Relaxed structures: Bi(0001) on TaC(001) (rock salt structure)

The metal film is strained to fit the substrate, and the learned potential PET-MAD placed it. DFT then relaxed the substrate's upper half and the film's two nearest planes, with the rest of the film rigid.

The substrate's slab alone (48 C and 48 Ta atoms), relaxed in r2SCAN+rVV10:
96
Lattice="3.1496 3.1496 0 -18.8978 18.8978 0 0 0 30.9178" pbc="T T F"
C 1.574 1.574 5.5
C -1.576 4.723 5.5
C 1.574 4.723 5.5
C -4.726 7.873 5.5
C -1.576 7.873 5.5
C -7.875 11.023 5.5
C -4.726 11.023 5.5
C -11.025 14.172 5.5
C -7.875 14.172 5.5
C -14.174 17.322 5.5
C -11.025 17.322 5.5
C -14.175 20.472 5.5
Ta -0.001 3.149 5.703
Ta 3.149 3.149 5.703
Ta -3.15 6.298 5.703
Ta -0.001 6.298 5.703
Ta -6.3 9.448 5.703
Ta -3.15 9.448 5.703
Ta -9.45 12.598 5.703
Ta -6.3 12.598 5.703
Ta -12.599 15.747 5.703
Ta -9.45 15.747 5.703
Ta -15.749 18.897 5.703
Ta -12.599 18.897 5.703
C 0 0 7.799
Ta -1.575 1.575 7.799
Ta 1.575 1.575 7.799
C -3.15 3.15 7.799
C 0 3.15 7.799
Ta -4.724 4.724 7.799
Ta -1.575 4.724 7.799
C -6.299 6.299 7.799
C -3.15 6.299 7.799
Ta -7.874 7.874 7.799
Ta -4.724 7.874 7.799
C -9.449 9.449 7.799
C -6.299 9.449 7.799
Ta -11.024 11.024 7.799
Ta -7.874 11.024 7.799
C -12.599 12.599 7.799
C -9.449 12.599 7.799
Ta -14.173 14.173 7.799
Ta -11.024 14.173 7.799
C -15.748 15.748 7.799
C -12.599 15.748 7.799
Ta -17.323 17.323 7.799
Ta -14.173 17.323 7.799
C -15.748 18.898 7.799
Ta 0.001 0.002 9.934
Ta -3.149 3.151 9.934
Ta 0.001 3.151 9.934
Ta -6.299 6.301 9.934
Ta -3.149 6.301 9.934
Ta -9.448 9.451 9.934
Ta -6.299 9.451 9.934
Ta -12.598 12.6 9.934
Ta -9.448 12.6 9.934
Ta -15.748 15.75 9.934
Ta -12.598 15.75 9.934
Ta -15.748 18.9 9.934
C -1.574 1.577 10.057
C 1.575 1.577 10.057
C -4.724 4.726 10.057
C -1.574 4.726 10.057
C -7.874 7.876 10.057
C -4.724 7.876 10.057
C -11.023 11.025 10.057
C -7.874 11.025 10.057
C -14.173 14.175 10.057
C -11.023 14.175 10.057
C -17.323 17.325 10.057
C -14.173 17.325 10.057
Ta -1.574 1.576 12.102
Ta 1.575 1.577 12.102
Ta -4.724 4.726 12.102
Ta -1.574 4.726 12.102
Ta -7.874 7.876 12.102
Ta -4.724 7.876 12.102
Ta -11.023 11.025 12.102
Ta -7.873 11.025 12.102
Ta -14.173 14.175 12.102
Ta -11.023 14.175 12.102
Ta -17.322 17.325 12.102
Ta -14.173 17.325 12.102
C 0.001 0.002 12.293
C -3.149 3.151 12.293
C 0.001 3.151 12.293
C -6.299 6.301 12.293
C -3.149 6.301 12.293
C -9.448 9.451 12.293
C -6.299 9.451 12.293
C -12.598 12.6 12.293
C -9.448 12.6 12.293
C -15.748 15.75 12.293
C -12.598 15.75 12.293
C -15.748 18.899 12.293

The strained film alone (42 Bi atoms), relaxed in r2SCAN+rVV10:
42
Lattice="3.1496 3.1496 0 -18.8978 18.8978 0 0 0 30.9178" pbc="T T F"
Bi 1.529 3.949 14.38
Bi -2.971 4.849 14.379
Bi -4.321 8.899 14.379
Bi -8.82 9.799 14.379
Bi -10.17 13.848 14.379
Bi -14.669 14.748 14.379
Bi -16.019 18.798 14.379
Bi -0.985 3.248 16.029
Bi -2.335 7.298 16.029
Bi -6.834 8.197 16.029
Bi -8.184 12.247 16.029
Bi -12.684 13.147 16.029
Bi -14.034 17.196 16.029
Bi -15.383 21.246 16.029
Bi 1.173 1.748 18.633
Bi -0.177 5.798 18.633
Bi -4.676 6.698 18.633
Bi -6.026 10.747 18.633
Bi -10.525 11.647 18.633
Bi -11.875 15.697 18.633
Bi -16.375 16.596 18.633
Bi 1.773 4.148 20.246
Bi -2.726 5.048 20.246
Bi -4.076 9.097 20.246
Bi -8.576 9.997 20.246
Bi -9.925 14.047 20.246
Bi -14.425 14.947 20.246
Bi -15.775 18.996 20.246
Bi -0.776 3.398 22.644
Bi -2.126 7.448 22.644
Bi -6.626 8.347 22.644
Bi -7.976 12.397 22.644
Bi -12.475 13.297 22.644
Bi -13.825 17.346 22.644
Bi -15.175 21.396 22.644
Bi 1.173 1.748 24.257
Bi -0.177 5.798 24.257
Bi -4.676 6.698 24.257
Bi -6.026 10.747 24.257
Bi -10.525 11.647 24.257
Bi -11.875 15.697 24.257
Bi -16.375 16.596 24.257
